Relaxed point defects in CuIn2IS3 (P1)

Each is one defect in a periodic cell, named by the atoms that it adds and removes. Nearby atoms may have rearranged, and its site needn't be the most stable one. Unless it was free, the lattice is the bulk crystal's, which may come from another functional.

Cu in place of one In atom (Cu8I7In13S21, charge -2), loosely relaxed in r2SCAN:
49
Lattice="2.6947 -8.5972 -5.8764 8.6066 2.9831 -5.7908 5.5935 0.2445 11.4873" pbc="T T T"
S 7.167 -7.215 -7.249
S 9.949 -4.384 -7.183
Cu 11.719 -5.325 -6.08
Cu 8.384 -3.27 -6.058
In 5.909 -5.589 -5.878
S 12.608 -4.014 -4.504
S 7.092 -4.083 -4.361
I 4.26 -7.319 -4.306
I 10.013 -1.433 -4.26
S 7.22 1.661 -4.3
I 4.382 -1.565 -4.229
In 13.848 -5.215 -2.86
In 8.363 -5.529 -2.807
In 2.512 -5.666 -2.587
In 8.495 0.452 -2.547
S 6.948 -7.077 -1.489
S 4.34 -4.384 -1.477
S 10.022 -4.245 -1.469
S 7.09 -1.307 -1.465
S 1.408 -1.505 -1.38
S 12.728 -1.212 -1.431
S 10.137 1.656 -1.297
Cu 5.286 -6.116 -0.298
Cu 11.083 -5.896 -0.297
Cu 11.155 -0.06 -0.251
In 8.745 -2.586 -0.161
In 14.448 -2.479 -0.182
In 3.101 -2.784 -0.075
Cu 5.638 -0.171 -0.132
S 9.824 -6.837 1.336
I 12.769 -4.196 1.449
S 4.3 -1.225 1.394
S 9.957 -1.097 1.38
I 7.087 -4.305 1.476
I 7.244 1.422 1.487
I 12.908 1.532 1.544
In 5.445 -2.549 3.099
In 11.127 -2.437 3.057
S 7.07 -7.123 4.272
S 9.8 -4.108 4.299
S 12.893 -1.293 4.333
S 9.947 1.632 4.339
S 7.214 -1.379 4.365
Cu 8.275 -3.013 5.566
In 11.667 0.422 5.624
Cu 14.074 2.84 5.555
In 5.913 0.258 5.688
S 7.03 -4.001 7.173
In 8.319 0.414 8.883

Cu in place of one In atom (Cu8I7In13S21, charge -1, atomic moments summing to 0.9 μB), loosely relaxed in r2SCAN:
49
Lattice="2.6947 -8.5972 -5.8764 8.6066 2.9831 -5.7908 5.5935 0.2445 11.4873" pbc="T T T"
S 7.178 -7.205 -7.265
S 9.954 -4.408 -7.231
Cu 8.421 -3.281 -6.05
Cu 11.626 -5.334 -6.019
In 5.91 -5.585 -5.899
S 12.71 -4.098 -4.548
S 7.114 -4.091 -4.376
I 4.257 -7.313 -4.326
S 7.231 1.636 -4.33
I 4.382 -1.592 -4.22
I 10.046 -1.445 -4.237
In 8.367 -5.524 -2.802
In 13.857 -5.271 -2.783
In 2.544 -5.665 -2.629
In 8.464 0.42 -2.567
S 6.947 -7.071 -1.492
S 4.336 -4.375 -1.473
S 10.038 -4.256 -1.469
S 7.09 -1.319 -1.453
S 1.393 -1.491 -1.395
S 12.687 -1.156 -1.433
S 10.089 1.694 -1.306
Cu 5.329 -6.053 -0.282
Cu 11.085 -5.913 -0.294
In 8.75 -2.604 -0.156
In 14.399 -2.444 -0.175
Cu 11.139 0.018 -0.223
In 3.084 -2.761 -0.087
Cu 5.631 -0.16 -0.141
S 9.818 -6.835 1.345
I 12.78 -4.208 1.44
S 4.294 -1.21 1.383
S 9.962 -1.107 1.379
I 7.094 -4.289 1.512
I 7.256 1.421 1.49
I 12.894 1.542 1.56
In 11.144 -2.457 3.043
In 5.448 -2.516 3.093
S 7.039 -7.089 4.28
S 9.796 -4.095 4.296
S 12.93 -1.325 4.315
S 7.211 -1.368 4.377
S 9.938 1.58 4.353
Cu 14.069 2.867 5.542
Cu 8.264 -3.016 5.571
In 11.669 0.358 5.637
In 5.912 0.266 5.696
S 7.011 -3.988 7.18
In 8.33 0.413 8.876

In in place of one I atom (Cu7I6In15S21, charge +2), loosely relaxed in r2SCAN:
49
Lattice="2.6947 -8.5972 -5.8764 8.6066 2.9831 -5.7908 5.5935 0.2445 11.4873" pbc="T T T"
S 9.865 -4.225 -7.252
In 6.219 -5.227 -6.284
Cu 8.325 -3.079 -6.022
In 11.444 -5.426 -5.823
S 7.031 -3.992 -4.366
S 12.753 -3.969 -4.377
I 10.005 -1.45 -4.25
S 7.153 1.723 -4.289
In 5.014 -8.099 -3.211
In 2.917 -5.896 -2.834
In 8.259 -5.389 -2.77
In 13.969 -5.358 -2.758
In 8.309 0.293 -2.683
S 6.899 -7.096 -1.502
S 4.388 -4.364 -1.472
S 9.986 -4.22 -1.493
S 12.741 -1.269 -1.494
S 1.351 -1.417 -1.391
S 6.986 -1.32 -1.391
S 4.45 1.358 -1.363
S 10.105 1.572 -1.408
Cu 11.048 -5.877 -0.332
Cu 11.288 -0.095 -0.256
Cu 5.339 -5.995 -0.235
In 2.984 -2.801 -0.199
In 14.47 -2.51 -0.197
In 8.716 -2.588 -0.145
Cu 5.493 -0.219 -0.091
S 9.738 -6.766 1.281
S 9.894 -0.976 1.287
I 12.719 -4.132 1.399
I 7.042 -4.289 1.46
S 4.116 -1.186 1.453
I 12.921 1.452 1.473
I 7.157 1.373 1.588
In 11.127 -2.268 2.944
In 5.444 -2.569 3.109
S 7.134 -7.11 4.222
S 9.84 -4.004 4.163
S 7.231 -1.379 4.305
S 12.884 -1.168 4.283
S 9.882 1.608 4.316
Cu 8.323 -2.979 5.514
Cu 13.908 2.733 5.476
In 5.963 0.194 5.701
In 11.564 0.409 5.666
S 7.27 -4.18 7.1
I 9.896 -1.306 7.277
In 8.241 0.499 8.832

In in place of one I atom (Cu7I6In15S21, charge -2), loosely relaxed in r2SCAN:
49
Lattice="2.6947 -8.5972 -5.8764 8.6066 2.9831 -5.7908 5.5935 0.2445 11.4873" pbc="T T T"
S 7.274 -7.123 -7.398
S 9.871 -4.102 -7.186
Cu 8.297 -3.087 -6.003
Cu 8.589 2.461 -5.966
In 11.504 -5.381 -5.948
In 5.701 -5.877 -5.597
S 7.054 -3.995 -4.403
S 12.806 -3.972 -4.387
S 7.166 1.598 -4.42
In 4.298 -8.026 -4.316
I 4.3 -1.645 -4.227
I 10.049 -1.365 -4.242
In 3.127 -5.921 -2.817
In 8.206 -5.317 -2.767
In 13.995 -5.349 -2.745
In 8.352 0.366 -2.671
S 1.412 -1.541 -1.597
S 6.92 -7.055 -1.536
S 10.003 -4.212 -1.468
S 12.785 -1.242 -1.486
S 7.052 -1.292 -1.395
S 10.123 1.525 -1.373
S 4.428 -4.257 -1.329
Cu 11.079 -5.861 -0.298
Cu 5.415 -5.977 -0.233
In 14.536 -2.465 -0.174
Cu 5.449 -0.159 -0.228
Cu 11.236 -0.153 -0.245
In 3.068 -2.655 -0.134
In 8.762 -2.55 -0.137
S 9.812 -6.803 1.321
I 12.774 -4.172 1.384
S 4.217 -1.074 1.448
S 9.98 -1.085 1.392
I 7.112 -4.262 1.523
I 12.939 1.505 1.473
I 7.211 1.46 1.582
In 5.436 -2.492 3.077
In 11.116 -2.511 3.082
S 12.868 -1.218 4.25
S 7.157 -7.174 4.311
S 9.826 -4.137 4.31
S 9.896 1.614 4.325
S 7.22 -1.369 4.355
Cu 8.214 -3.089 5.488
In 5.95 0.313 5.64
In 11.519 0.28 5.656
S 7.175 -4.128 7.196
In 8.389 0.493 8.883

In in place of one I atom (Cu7I6In15S21, charge +1, atomic moments summing to 0.6 μB), loosely relaxed in r2SCAN:
49
Lattice="2.6947 -8.5972 -5.8764 8.6066 2.9831 -5.7908 5.5935 0.2445 11.4873" pbc="T T T"
S 9.709 -4.223 -7.181
In 6.281 -5.257 -6.22
In 11.43 -5.384 -5.905
Cu 8.192 -3.127 -5.921
S 12.75 -3.955 -4.418
I 9.978 -1.439 -4.27
S 7.14 1.732 -4.279
S 6.939 -4.024 -4.227
In 5.035 -7.977 -3.518
In 2.832 -5.948 -2.853
In 13.937 -5.333 -2.776
In 8.274 -5.42 -2.728
In 8.353 0.327 -2.685
S 6.906 -7.121 -1.508
S 4.339 -4.372 -1.481
S 10.022 -4.225 -1.496
S 12.73 -1.258 -1.507
S 10.123 1.641 -1.469
S 7.036 -1.322 -1.435
S 4.518 1.363 -1.4
S 1.377 -1.398 -1.343
Cu 5.361 -5.977 -0.264
Cu 11.063 -5.867 -0.298
Cu 11.278 -0.031 -0.297
In 3.042 -2.798 -0.181
In 8.742 -2.586 -0.169
In 14.443 -2.479 -0.18
Cu 5.535 -0.229 -0.135
S 9.761 -6.812 1.286
S 9.928 -0.986 1.27
I 12.698 -4.128 1.409
S 4.266 -1.287 1.417
I 7.122 -4.335 1.455
I 12.911 1.466 1.492
I 7.172 1.391 1.575
In 11.087 -2.294 2.978
In 5.514 -2.629 3.086
S 7.094 -7.11 4.249
S 9.861 -4.042 4.236
S 7.261 -1.393 4.304
S 12.839 -1.192 4.328
S 9.877 1.621 4.322
Cu 8.297 -3.005 5.538
Cu 13.921 2.747 5.503
In 5.957 0.179 5.677
In 11.549 0.424 5.684
S 7.161 -4.112 7.134
I 9.898 -1.292 7.292
In 8.264 0.498 8.869

In in place of one I atom (Cu7I6In15S21, charge -1, atomic moments summing to 0.6 μB), loosely relaxed in r2SCAN:
49
Lattice="2.6947 -8.5972 -5.8764 8.6066 2.9831 -5.7908 5.5935 0.2445 11.4873" pbc="T T T"
S 7.346 -7.124 -7.45
S 9.813 -4.194 -7.129
Cu 8.25 -3.101 -5.98
In 11.507 -5.434 -5.9
Cu 8.566 2.526 -5.917
In 5.795 -5.889 -5.76
S 7.002 -4.068 -4.411
S 12.808 -3.977 -4.388
S 7.21 1.658 -4.355
In 4.423 -7.872 -4.291
I 10.038 -1.394 -4.252
In 2.932 -5.99 -2.78
In 8.204 -5.349 -2.762
In 14.017 -5.336 -2.747
In 8.373 0.335 -2.647
S 6.91 -7.087 -1.539
S 9.99 -4.216 -1.483
S 1.446 -1.419 -1.487
S 12.762 -1.224 -1.479
S 4.369 -4.346 -1.422
S 7.053 -1.317 -1.394
S 10.138 1.538 -1.389
Cu 5.397 -5.994 -0.253
Cu 11.083 -5.848 -0.304
In 3.076 -2.731 -0.166
In 14.504 -2.441 -0.172
Cu 5.452 -0.164 -0.225
Cu 11.225 -0.134 -0.228
In 8.762 -2.568 -0.124
S 9.805 -6.793 1.304
I 12.77 -4.149 1.383
S 4.173 -1.102 1.405
S 9.968 -1.081 1.399
I 7.069 -4.255 1.502
I 12.957 1.497 1.496
I 7.213 1.416 1.61
In 5.411 -2.484 3.075
In 11.123 -2.482 3.086
S 7.16 -7.123 4.312
S 9.836 -4.144 4.293
S 7.213 -1.389 4.347
S 12.881 -1.204 4.274
S 9.926 1.635 4.34
Cu 8.235 -3.079 5.49
In 5.947 0.292 5.647
In 11.577 0.35 5.663
S 7.193 -4.129 7.195
I 9.926 -1.368 7.241
In 8.428 0.52 8.831

In in place of one S atom (Cu7I7In15S20, charge +1), relaxed in r2SCAN:
49
Lattice="2.6947 -8.5972 -5.8764 8.6066 2.9831 -5.7908 5.5935 0.2445 11.4873" pbc="T T T"
S 7.241 -7.136 -7.251
S 9.827 -4.192 -7.128
Cu 8.706 -2.564 -6.1
In 11.558 -5.469 -5.86
In 6.222 -5.726 -5.434
S 12.743 -3.899 -4.411
I 10.221 -1.316 -4.28
S 7.221 1.681 -4.309
I 4.141 -7.459 -4.225
In 7.03 -2.755 -3.835
In 7.903 -5.785 -3.028
In 13.981 -5.253 -2.802
In 2.618 -5.615 -2.691
In 8.495 0.411 -2.657
S 9.689 -4.408 -1.785
S 6.838 -7.358 -1.46
S 4.453 -4.381 -1.533
S 12.719 -1.25 -1.456
S 1.432 -1.419 -1.434
S 7.139 -1.308 -1.433
S 10.191 1.484 -1.284
Cu 10.891 -5.839 -0.485
Cu 5.44 -6.045 -0.28
In 3.247 -2.614 -0.259
In 8.778 -2.773 -0.179
In 14.416 -2.497 -0.161
Cu 5.56 -0.186 -0.203
Cu 11.191 -0.229 -0.124
S 9.788 -6.791 1.243
I 12.693 -4.247 1.365
S 9.92 -1.29 1.413
S 4.332 -1.192 1.406
I 7.077 -4.389 1.479
I 7.31 1.264 1.541
I 12.884 1.48 1.574
In 5.469 -2.594 3.082
In 11.14 -2.584 3.145
S 7.121 -7.081 4.277
S 12.808 -1.111 4.291
S 9.868 1.711 4.262
S 7.252 -1.469 4.366
S 10.081 -4.156 4.711
Cu 8.286 -3.105 5.587
In 11.534 0.546 5.613
Cu 14.091 2.856 5.558
In 5.943 0.154 5.707
S 6.973 -3.99 7.2
I 9.815 -1.161 7.23
In 8.236 0.68 8.976

In in place of one S atom (Cu7I7In15S20, charge +3), loosely relaxed in r2SCAN:
49
Lattice="2.6947 -8.5972 -5.8764 8.6066 2.9831 -5.7908 5.5935 0.2445 11.4873" pbc="T T T"
S 9.739 -4.212 -7.431
S 7.313 -7.124 -7.286
In 11.455 -5.425 -6.229
Cu 8.376 -3.154 -5.984
In 6.02 -5.607 -5.846
Cu 8.908 2.085 -5.628
S 12.634 -4.084 -4.493
I 4.131 -7.267 -4.45
S 7.137 -4.072 -4.33
I 10.09 -1.551 -4.274
S 7.218 1.658 -4.331
I 4.425 -1.658 -4.154
In 2.528 -5.474 -2.718
In 8.286 -5.47 -2.674
In 8.474 0.256 -2.726
S 6.949 -7.189 -1.5
S 1.521 -1.636 -1.461
S 7.086 -1.344 -1.48
S 12.694 -1.125 -1.526
S 10.196 1.532 -1.507
S 4.38 -4.485 -1.437
S 10.042 -4.285 -1.409
Cu 5.3 -6.242 -0.322
In 14.489 -2.269 -0.293
In 8.828 -2.517 -0.214
Cu 5.601 -0.215 -0.223
Cu 11.166 -0.087 -0.231
Cu 10.935 -5.827 -0.028
In 3.186 -2.841 -0.033
I 12.872 -4.141 1.248
I 6.964 -4.179 1.393
S 4.249 -1.117 1.352
S 9.958 -1.059 1.407
I 7.324 1.437 1.534
S 9.745 -6.848 1.635
I 12.849 1.512 1.74
In 10.335 2.502 2.662
In 11.29 -2.434 2.922
In 5.359 -2.316 3.156
In 8.13 -5.869 3.604
S 9.886 -4.014 4.342
S 12.941 -1.257 4.3
S 7.188 -1.259 4.425
S 9.673 1.432 4.689
Cu 8.296 -2.901 5.566
In 11.652 0.298 5.69
In 5.846 0.255 5.844
S 6.973 -3.801 7.15
In 8.53 0.326 8.994

In in place of one S atom (Cu7I7In15S20, charge -1), loosely relaxed in r2SCAN:
49
Lattice="2.6947 -8.5972 -5.8764 8.6066 2.9831 -5.7908 5.5935 0.2445 11.4873" pbc="T T T"
S 6.984 -7.193 -7.239
S 9.87 -4.198 -7.243
In 11.596 -5.457 -5.969
Cu 8.339 -3.096 -5.999
Cu 8.639 1.595 -5.861
In 5.912 -5.493 -5.823
S 12.79 -4.047 -4.411
S 7.111 1.612 -4.37
S 7.082 -3.975 -4.325
I 4.241 -7.235 -4.183
I 10.079 -1.496 -4.227
In 8.264 -5.422 -2.737
In 14.207 -5.282 -2.687
In 8.334 0.248 -2.688
In 2.588 -5.449 -2.611
S 6.951 -7.146 -1.591
S 10.017 -4.191 -1.527
S 1.539 -1.787 -1.534
S 10.088 1.452 -1.467
S 4.471 -4.422 -1.392
S 6.985 -1.366 -1.413
S 12.768 -1.25 -1.448
Cu 11.146 -5.89 -0.505
Cu 5.423 -6.164 -0.271
Cu 5.448 -0.193 -0.219
Cu 11.175 -0.167 -0.25
In 3.22 -2.795 -0.064
In 8.735 -2.606 -0.142
In 14.678 -2.258 -0.141
S 9.871 -6.791 1.104
I 12.78 -4.115 1.349
I 12.877 1.47 1.298
S 4.265 -1.202 1.447
S 9.908 -1.093 1.379
I 7.082 -4.373 1.517
I 7.154 1.426 1.464
In 11.146 -2.464 3.01
In 5.442 -2.565 3.116
S 9.924 1.586 4.135
In 7.854 -6.898 4.271
S 7.267 -1.398 4.28
S 12.832 -1.227 4.31
S 9.778 -4.023 4.378
In 5.973 0.227 5.602
In 11.379 0.306 5.623
Cu 8.291 -2.882 5.716
I 9.807 -1.187 7.339
S 6.985 -3.722 7.381
In 7.672 0.852 9.259

In in place of one S atom (Cu7I7In15S20, charge +2, atomic moments summing to 0.7 μB), loosely relaxed in r2SCAN:
49
Lattice="2.6947 -8.5972 -5.8764 8.6066 2.9831 -5.7908 5.5935 0.2445 11.4873" pbc="T T T"
S 9.725 -4.138 -7.433
S 7.29 -7.141 -7.265
In 11.414 -5.371 -6.228
Cu 8.343 -3.092 -5.99
In 6.001 -5.581 -5.866
Cu 8.915 2.167 -5.684
S 12.663 -4.072 -4.513
S 7.253 1.679 -4.354
I 4.198 -7.259 -4.348
S 7.123 -4.049 -4.347
I 10.073 -1.515 -4.294
I 4.435 -1.635 -4.186
In 2.541 -5.412 -2.723
In 8.274 -5.423 -2.677
In 8.451 0.253 -2.702
S 6.965 -7.167 -1.522
S 1.557 -1.597 -1.48
S 7.067 -1.357 -1.46
S 10.143 1.544 -1.458
S 4.401 -4.449 -1.423
S 10.015 -4.211 -1.431
S 12.624 -1.097 -1.446
Cu 5.355 -6.191 -0.309
In 14.466 -2.333 -0.295
Cu 5.576 -0.23 -0.215
Cu 11.023 -5.766 -0.149
In 8.738 -2.568 -0.116
Cu 11.132 -0.02 -0.13
In 3.205 -2.798 -0.043
I 12.769 -4.161 1.335
S 9.823 -6.851 1.449
S 4.28 -1.14 1.392
S 9.894 -1.063 1.449
I 7.016 -4.293 1.524
I 7.295 1.48 1.526
I 12.933 1.519 1.688
In 10.438 2.47 2.543
In 11.181 -2.474 2.982
In 5.374 -2.436 3.153
In 8.205 -6.405 3.923
S 7.223 -1.303 4.332
S 12.886 -1.238 4.261
S 9.818 -4.089 4.36
S 9.735 1.467 4.59
Cu 8.262 -2.92 5.556
In 5.944 0.261 5.726
In 11.658 0.332 5.672
S 6.955 -3.78 7.166
In 8.507 0.387 8.897

In in place of one Cu atom (Cu6I7In15S21, charge +2), loosely relaxed in r2SCAN:
49
Lattice="2.6947 -8.5972 -5.8764 8.6066 2.9831 -5.7908 5.5935 0.2445 11.4873" pbc="T T T"
S 9.836 -4.285 -7.271
In 6.038 -5.483 -6.006
Cu 8.337 -3.162 -6.006
In 11.552 -5.47 -5.929
In 8.609 2.776 -5.783
S 12.738 -3.933 -4.424
S 7.091 -4.056 -4.341
I 10.027 -1.46 -4.308
S 7.127 1.539 -4.257
I 4.349 -7.271 -4.217
I 4.393 -1.636 -4.185
In 13.875 -5.368 -2.823
In 8.312 -5.441 -2.716
In 2.499 -5.514 -2.603
In 8.479 0.229 -2.564
S 6.953 -7.097 -1.499
S 4.362 -4.379 -1.456
S 10.062 -4.206 -1.502
S 12.704 -1.215 -1.514
S 1.517 -1.502 -1.439
S 7.059 -1.399 -1.438
S 4.559 1.372 -1.368
S 10.187 1.543 -1.421
Cu 11.042 -5.847 -0.273
Cu 5.431 -6 -0.241
Cu 5.594 -0.267 -0.151
Cu 11.207 -0.123 -0.226
In 8.767 -2.629 -0.122
In 14.311 -2.383 -0.098
In 3.209 -2.779 -0.009
S 9.794 -6.796 1.347
I 12.77 -4.197 1.433
S 9.928 -1.069 1.375
I 7.085 -4.329 1.474
S 4.294 -1.181 1.456
I 7.237 1.393 1.546
I 12.907 1.526 1.541
In 11.102 -2.432 3.016
In 5.51 -2.543 3.105
S 7.016 -6.981 4.217
S 9.812 -4.128 4.258
S 7.263 -1.35 4.349
S 12.894 -1.271 4.272
S 9.881 1.631 4.379
Cu 8.326 -2.99 5.52
In 11.526 0.269 5.591
In 5.954 0.261 5.677
S 7.048 -3.928 7.134
In 8.441 0.504 8.775

In in place of one Cu atom (Cu6I7In15S21, charge +1, atomic moments summing to 0.7 μB), relaxed in r2SCAN:
49
Lattice="2.6947 -8.5972 -5.8764 8.6066 2.9831 -5.7908 5.5935 0.2445 11.4873" pbc="T T T"
S 9.841 -4.246 -7.328
In 6.025 -5.495 -5.953
In 11.524 -5.456 -5.987
Cu 8.358 -3.148 -6.033
In 8.643 2.769 -5.791
S 12.697 -3.937 -4.468
S 7.148 -4.031 -4.351
I 10.045 -1.43 -4.306
I 4.387 -1.68 -4.219
S 7.014 1.499 -4.207
I 4.497 -7.13 -4.073
In 13.807 -5.344 -2.817
In 8.319 -5.434 -2.709
In 2.551 -5.475 -2.629
In 8.406 0.22 -2.596
S 1.596 -1.627 -1.561
S 7.004 -7.11 -1.47
S 10.069 -4.216 -1.475
S 12.665 -1.164 -1.492
S 4.408 -4.387 -1.431
S 7.049 -1.428 -1.413
S 4.565 1.391 -1.357
S 10.133 1.524 -1.448
Cu 11.043 -5.878 -0.265
Cu 5.448 -6.04 -0.243
In 14.31 -2.381 -0.15
Cu 11.162 -0.09 -0.202
In 8.763 -2.637 -0.103
Cu 5.594 -0.255 -0.15
In 3.235 -2.756 -0.043
S 9.833 -6.815 1.391
I 12.76 -4.189 1.413
S 9.918 -1.076 1.399
I 7.075 -4.329 1.487
S 4.299 -1.171 1.461
I 7.242 1.409 1.539
I 12.877 1.549 1.544
In 11.117 -2.447 3.024
In 5.495 -2.529 3.12
S 6.922 -6.941 4.139
S 9.823 -4.136 4.268
S 12.901 -1.264 4.262
S 7.268 -1.358 4.356
S 9.858 1.597 4.364
Cu 8.315 -3.019 5.521
In 11.523 0.262 5.603
In 5.993 0.255 5.72
S 7.015 -3.931 7.126
In 8.476 0.447 8.805
